Relaxed crystal structures

MoPtAl6 (P4/nmm), relaxed in r2SCAN:
{"group": "P4/nmm", "origin": 2, "cell": {"a": 6.015, "c": 8.557}, "sites": [["Mo", "2c", 0.25, 0.25, 0.3373], ["Pt", "2c", 0.25, 0.25, -0.0285], ["Al", "4e", 0, 0, 0.5], ["Al", "8j", 0.4936, 0.4936, 0.1626]]}

MoPtAl6 (P4/nmm), relaxed in r2SCAN:
{"group": "P4/nmm", "origin": 2, "cell": {"a": 6.056, "c": 8.738}, "sites": [["Mo", "2c", 0.25, 0.25, 0.3492], ["Pt", "2a", 0.75, 0.25, 0], ["Al", "4e", 0, 0, 0.5], ["Al", "8j", 0.4783, 0.4783, 0.1598]]}

MoPtGa3Al3 (Cmmm), relaxed in r2SCAN:
{"group": "Cmmm", "cell": {"a": 9.353, "b": 9.385, "c": 6.724}, "sites": [["Mo", "4g", 0.1598, 0, 0], ["Pt", "4j", 0, 0.3453, 0.5], ["Ga", "4e", 0.25, 0.25, 0], ["Al", "4f", 0.25, 0.25, 0.5], ["Al", "8o", 0.3471, 0, 0.2616], ["Ga", "8n", 0, 0.1585, 0.2308]]}

MoPtAl6 (Pmn21), relaxed in r2SCAN:
{"group": "Pmn2_1", "cell": {"a": 6.847, "b": 6.591, "c": 6.567}, "sites": [["Mo", "2a", 0, 0.0997, 0.344], ["Pt", "2a", 0, 0.4202, 0.6651], ["Al", "2a", 0, 0.245, -0.0038], ["Al", "2a", 0, 0.7572, 0.4944], ["Al", "4b", 0.2596, 0.9151, 0.1431], ["Al", "4b", 0.2704, 0.5985, 0.8348]]}

MoAl9 (P63/m), relaxed in r2SCAN:
{"group": "P6_3/m", "cell": {"a": 6.88, "c": 8.477}, "sites": [["Mo", "2b", 0, 0, 0], ["Al", "6h", 0.2047, 0.2756, 0.25], ["Al", "12i", 0.4259, 0.1183, 0.0741]]}

MoPt2Al7 (I4/mmm), relaxed in r2SCAN:
{"group": "I4/mmm", "cell": {"a": 4.155, "c": 18.883}, "sites": [["Mo", "2a", 0, 0, 0], ["Al", "2b", 0, 0, 0.5], ["Al", "8g", 0, 0.5, 0.0965], ["Pt", "4e", 0, 0, 0.1697], ["Al", "4d", 0, 0.5, 0.25]]}

MoAu2Al7 (I4/mmm), relaxed in r2SCAN:
{"group": "I4/mmm", "cell": {"a": 4.282, "c": 18.427}, "sites": [["Mo", "2a", 0, 0, 0], ["Al", "2b", 0, 0, 0.5], ["Al", "8g", 0, 0.5, 0.0891], ["Au", "4e", 0, 0, 0.1706], ["Al", "4d", 0, 0.5, 0.25]]}

MoIrPtAl7 (I4mm), relaxed in r2SCAN:
{"group": "I4mm", "cell": {"a": 4.114, "c": 19.131}, "sites": [["Mo", "2a", 0, 0, 0.002], ["Al", "2a", 0, 0, 0.5001], ["Al", "4b", 0, 0.5, 0.0989], ["Al", "4b", 0, 0.5, 0.9042], ["Ir", "2a", 0, 0, 0.1691], ["Pt", "2a", 0, 0, 0.8311], ["Al", "4b", 0, 0.5, 0.2488]]}

MoPt2Al7 (P4mm), relaxed in r2SCAN:
{"group": "P4mm", "cell": {"a": 4.015, "c": 10.126}, "sites": [["Mo", "1a", 0, 0, 0.01], ["Al", "1b", 0.5, 0.5, 1.0059], ["Al", "2c", 0.5, 0, 0.1989], ["Pt", "1a", 0, 0, 0.3438], ["Al", "2c", 0.5, 0, 0.5002], ["Pt", "1b", 0.5, 0.5, 0.6519], ["Al", "2c", 0.5, 0, 0.8096]]}
